Relaxed crystal structures

Fe9Ga (R-3m), relaxed in r2SCAN:
{"group": "R-3m", "cell": {"a": 4.056, "c": 24.913}, "sites": [["Fe", "6c", 0, 0, 0.101], ["Fe", "6c", 0, 0, 0.1999], ["Fe", "6c", 0, 0, 0.2973], ["Fe", "6c", 0, 0, 0.3991], ["Fe", "3b", 0, 0, 0.5], ["Ga", "3a", 0, 0, 0]]}

Fe3Co4Ga (P4/mmm), relaxed in PBEsol:
{"group": "P4/mmm", "cell": {"a": 3.971, "c": 5.635}, "sites": [["Fe", "1a", 0, 0, 0], ["Fe", "1b", 0, 0, 0.5], ["Fe", "1c", 0.5, 0.5, 0], ["Co", "4i", 0, 0.5, 0.2447], ["Ga", "1d", 0.5, 0.5, 0.5]]}
